Relaxed point defects in In3Te2 (R-3m)

Each is one defect in a periodic cell, named by the atoms that it adds and removes. Nearby atoms may have rearranged, and its site needn't be the most stable one. Unless it was free, the lattice is the bulk crystal's, which may come from another functional.

One interstitial H atom (HIn24Te16), relaxed in r2SCAN+rVV10 with the lattice free:
41
Lattice="-4.3696 -7.5694 0 -8.74 0.0005 0.0001 -17.4793 -10.0916 -18.4015" pbc="T T T"
Te -26.219 -15.203 -16.44
Te -21.849 -15.14 -16.406
Te -23.979 -11.323 -16.441
Te -19.719 -11.324 -16.44
In -17.479 -12.617 -15.277
In -21.849 -12.664 -14.664
In -19.623 -8.808 -14.664
In -15.335 -8.809 -14.664
H -17.478 -12.617 -13.498
In -21.849 -10.094 -12.825
In -23.969 -13.916 -12.744
In -19.729 -13.916 -12.745
In -17.479 -10.019 -12.744
Te -19.668 -11.353 -11.102
Te -15.29 -11.354 -11.102
Te -13.109 -7.575 -11.102
Te -17.479 -7.571 -10.98
In -13.11 -5.048 -9.163
In -15.276 -8.843 -9.148
In -10.942 -8.843 -9.148
In -8.739 -5.027 -9.148
Te -17.479 -10.095 -7.244
Te -13.109 -10.094 -7.213
Te -15.294 -6.309 -7.244
Te -10.925 -6.309 -7.244
In -13.109 -7.564 -5.538
In -8.739 -7.571 -5.515
In -10.93 -3.79 -5.538
In -6.548 -3.79 -5.538
In -13.109 -5.048 -3.674
In -15.284 -8.838 -3.649
In -10.934 -8.839 -3.649
In -8.739 -5.036 -3.649
Te -10.932 -6.305 -1.923
Te -6.547 -6.306 -1.923
Te -8.739 -2.525 -1.917
Te -4.37 -2.533 -1.923
In -8.739 -7.571 -0.158
In -4.369 -7.545 -0.002
In -6.532 -3.8 -0.002
In -2.207 -3.8 -0.002

One interstitial He atom (HeIn39Te26), relaxed in r2SCAN+rVV10 with the lattice free:
66
Lattice="-6.5274 -6.281 9.2333 -8.7032 2.5124 -9.2333 0 0 -27.6998" pbc="T T T"
Te -6.534 1.253 -29.625
In -8.703 0 -27.698
In -4.357 -0.002 -27.694
Te -6.54 -1.255 -25.774
Te -10.871 -1.246 -25.774
Te -8.698 2.501 -25.774
Te -2.242 -1.226 -25.733
In -13.048 -2.498 -24.046
In -8.708 -2.508 -24.045
In -4.367 -2.514 -24.046
In -6.529 1.25 -24.045
In -10.89 -3.753 -22.112
In -6.534 -3.767 -22.11
In -8.703 0 -22.105
In -4.359 -0.018 -22.112
Te -8.729 -5.024 -20.396
Te -6.531 -1.264 -20.381
Te -2.17 -1.26 -20.392
Te -10.884 -1.25 -20.381
In -6.535 -6.201 -18.489
In -13.05 -2.517 -18.462
In -8.71 -2.511 -18.459
In -4.35 -2.506 -18.462
In -6.525 1.25 -18.459
Te -10.888 -3.771 -16.538
Te -6.529 -3.754 -16.524
Te -8.703 0 -16.531
Te -4.345 -0.007 -16.538
In -8.714 -5.025 -14.806
In -10.875 -1.266 -14.816
In -2.169 -1.254 -14.812
In -6.521 -1.248 -14.816
In -6.526 -6.275 -12.886
In -13.053 -2.519 -12.877
In -8.699 -2.519 -12.892
In -4.346 -2.508 -12.877
In -6.523 1.263 -12.892
Te -8.703 0 -11.263
Te -10.867 -3.791 -11.163
Te -6.527 -3.78 -11.161
Te -4.338 0.021 -11.163
Te -15.222 -3.768 -11.148
In -10.944 -1.303 -9.256
In -6.454 -1.289 -9.256
In -8.699 -5.028 -9.228
In -2.171 -1.251 -9.226
He -8.703 0 -8.438
Te -8.696 -2.584 -7.267
Te -13.067 -2.522 -7.291
Te -4.338 -2.518 -7.291
Te -6.469 1.298 -7.267
In -10.873 -3.778 -5.573
In -6.518 -3.782 -5.58
In -8.703 0 -5.563
In -4.346 0.01 -5.573
In -0.01 0.002 -5.583
In -10.885 -1.258 -3.653
In -6.523 -1.26 -3.653
In -2.184 -1.256 -3.659
In -8.684 -5.023 -3.645
Te -13.045 -2.506 -1.928
Te -8.703 -2.505 -1.926
Te -4.362 -2.507 -1.928
In -10.878 -3.763 0.005
In -6.534 -3.77 0.004
Te -8.701 -5.016 1.929

One interstitial O atom (In39OTe26), relaxed in r2SCAN+rVV10 with the lattice free:
66
Lattice="-6.5012 -6.2558 9.2928 -8.6683 2.5023 -9.2928 0 0.0001 -27.8785" pbc="T T T"
Te -6.524 1.265 -29.869
In -4.318 0.007 -27.952
In -8.561 -0.032 -27.797
Te -6.49 -1.301 -25.986
Te -10.809 -1.245 -25.951
Te -2.099 -1.22 -25.986
In -13.01 -2.498 -24.231
In -8.66 -2.539 -24.222
In -4.273 -2.208 -24.112
In -6.258 1.076 -24.112
O -4.318 0.007 -23.487
In -10.829 -3.757 -22.276
In -6.404 -3.741 -22.344
In -8.636 0.026 -22.346
In -4.318 0.007 -21.408
Te -8.626 -4.967 -20.576
Te -8.658 2.482 -20.58
Te -10.805 -1.267 -20.545
Te -6.586 -1.316 -20.453
Te -2.038 -1.296 -20.453
In -13.014 -2.492 -18.644
In -8.731 -2.555 -18.505
In -4.362 -2.585 -18.506
In -6.54 1.341 -18.506
Te -15.143 -3.751 -16.669
Te -6.494 -3.753 -16.669
Te -10.866 -3.713 -16.693
Te -8.658 -0.001 -16.658
Te -4.318 0.007 -16.689
In -6.47 -1.265 -14.937
In -10.852 -1.215 -14.929
In -2.14 -1.221 -14.937
In -8.923 -5.103 -14.819
In -6.53 -6.182 -13.051
In -13.022 -2.568 -13.051
In -8.643 -2.518 -13.053
In -4.292 -2.505 -12.993
In -6.506 1.241 -12.993
Te -6.505 -3.728 -11.287
Te -8.678 0.006 -11.253
Te -4.318 0.007 -11.274
Te -10.83 -3.623 -11.16
In -2.161 -1.259 -9.332
In -6.492 -1.228 -9.332
In -8.552 -4.992 -9.213
In -10.831 -1.146 -9.212
Te -12.987 -2.484 -7.376
Te -8.656 -2.487 -7.365
Te -4.333 -2.489 -7.393
Te -6.471 1.268 -7.393
In -4.318 0.007 -5.655
In -6.47 -3.766 -5.646
In -10.844 -3.749 -5.644
In -8.61 0.021 -5.636
In -10.843 -1.24 -3.76
In -8.656 -4.971 -3.701
In -6.47 -1.248 -3.691
In -2.155 -1.23 -3.691
Te -12.959 -2.487 -1.994
Te -8.639 -2.473 -1.96
Te -4.304 -2.533 -1.99
In -6.474 -3.773 -0.058
In -15.136 -3.725 -0.058
In -10.801 -3.749 -0.039
Te -8.65 -5.014 1.899
In -6.475 -6.227 3.647

One interstitial B atom (BIn39Te26), relaxed in r2SCAN+rVV10 with the lattice free:
66
Lattice="-6.4972 -6.252 9.3292 -8.6629 2.5008 -9.3292 0 0.0002 -27.9877" pbc="T T T"
Te -6.596 1.263 -29.888
In -4.331 0.019 -27.974
In -8.866 0.156 -28.004
Te -6.671 -1.118 -26.15
Te -2.164 -1.235 -26.048
Te -10.753 -1.26 -25.928
In -12.919 -2.467 -24.363
In -4.422 -2.473 -24.38
In -6.548 1.319 -24.363
In -8.602 -2.497 -24.228
In -14.917 -3.619 -22.521
In -4.551 0.165 -22.521
In -10.821 -3.728 -22.31
In -6.472 -3.731 -22.308
In -8.645 0.021 -22.294
Te -2.164 -1.235 -21.515
Te -8.654 -4.977 -20.588
Te -6.358 -1.261 -20.552
Te -10.832 -1.238 -20.563
B -2.164 -1.235 -19.36
In -8.637 -2.459 -18.655
In -4.105 -2.378 -18.674
In -6.492 -6.237 -18.645
In -13.003 -2.478 -18.635
In -6.496 1.253 -18.635
Te -6.306 -3.643 -16.821
Te -10.827 -3.704 -16.74
Te -8.645 0.023 -16.659
Te -4.388 -0.036 -16.599
In -8.604 -4.912 -15.05
In -6.534 -1.28 -14.899
In -10.812 -1.248 -14.939
In -2.164 -1.235 -14.903
In -13.002 -2.485 -12.981
In -8.668 -2.508 -12.979
In -4.332 -2.502 -12.965
In -6.49 1.257 -12.981
Te -8.656 0.005 -11.259
Te -10.773 -3.822 -11.23
Te -6.586 -3.842 -11.223
Te -4.329 0.021 -11.234
In -8.68 -5.234 -9.345
In -6.483 -1.269 -9.325
In -10.829 -1.238 -9.316
In -2.164 -1.235 -9.263
Te -8.675 -2.696 -7.492
Te -13.02 -2.502 -7.411
Te -6.467 1.25 -7.411
Te -6.51 -6.161 -7.27
Te -4.331 -2.503 -7.33
In -10.847 -3.809 -5.704
In -8.625 -0.071 -5.721
In -6.515 -3.68 -5.569
In -4.348 0.009 -5.609
In -10.845 -1.502 -3.862
In -2.164 -1.235 -3.669
In -8.674 -4.975 -3.636
In -6.511 -1.217 -3.649
Te -6.49 -6.24 -1.904
Te -4.341 -2.485 -1.93
Te -12.944 -2.396 -1.9
Te -8.707 -2.354 -1.894
In -10.815 -3.73 0.023
In -6.53 -3.729 0.004
Te -8.676 -4.977 1.999
In -6.491 -6.218 3.72

One interstitial C atom (CIn39Te26), relaxed in r2SCAN+rVV10 with the lattice free:
66
Lattice="-6.4826 -6.238 9.3523 -8.6436 2.4952 -9.3522 -0.0001 0.0001 -28.0567" pbc="T T T"
In -8.687 2.139 -31.808
Te -6.45 1.312 -29.866
In -4.387 0.041 -28.107
In -8.637 -0.005 -27.957
Te -2.238 -1.197 -26.262
Te -10.837 -1.281 -26.007
Te -6.432 -1.273 -26.007
In -13.045 -2.556 -24.298
In -8.644 -2.512 -24.317
In -4.224 -2.547 -24.298
In -6.462 1.242 -24.317
In -10.811 -3.747 -22.365
In -6.438 -3.749 -22.37
In -4.309 -0.018 -22.365
In -8.637 -0.005 -22.331
Te -8.636 -4.995 -20.644
Te -10.809 -1.26 -20.629
Te -6.464 -1.259 -20.629
Te -2.228 -1.265 -20.514
In -8.643 -2.488 -18.669
In -6.483 1.231 -18.669
In -12.95 -2.493 -18.619
In -4.325 -2.497 -18.619
Te -10.766 -3.786 -16.689
Te -6.482 -3.776 -16.728
Te -8.637 -0.005 -16.703
Te -4.298 0.04 -16.689
In -10.816 -1.279 -14.987
In -6.444 -1.256 -14.987
In -2.16 -1.241 -14.965
In -8.551 -5.04 -14.935
In -12.977 -2.467 -13.017
In -8.629 -2.533 -13.024
In -4.334 -2.533 -13.017
In -6.452 1.266 -13.024
Te -6.477 -3.808 -11.283
Te -10.799 -3.748 -11.292
Te -8.637 -0.005 -11.321
Te -4.315 -0.006 -11.292
In -6.438 -1.347 -9.471
In -10.898 -1.238 -9.471
In -8.641 -5.081 -9.403
In -2.141 -1.254 -9.316
Te -8.643 -2.602 -7.557
Te -6.385 1.287 -7.557
Te -12.931 -2.492 -7.376
Te -4.336 -2.481 -7.376
Te -6.48 -6.195 -7.302
In -8.637 -0.005 -6.48
In -10.802 -3.652 -5.583
In -6.481 -3.646 -5.593
In -4.396 -0.058 -5.583
C -8.637 -0.005 -4.368
In -10.468 -1.121 -3.752
In -6.755 -1.034 -3.752
In -8.629 -4.985 -3.66
In -2.186 -1.244 -3.672
Te -6.476 -6.23 -1.924
Te -12.906 -2.472 -1.93
Te -4.366 -2.469 -1.93
Te -8.589 -2.558 -1.809
In -10.722 -3.709 -0.05
In -6.473 -3.759 0.086
Te -8.685 -5.004 2.016
In -6.489 -6.214 3.717
In -6.413 -6.163 9.234
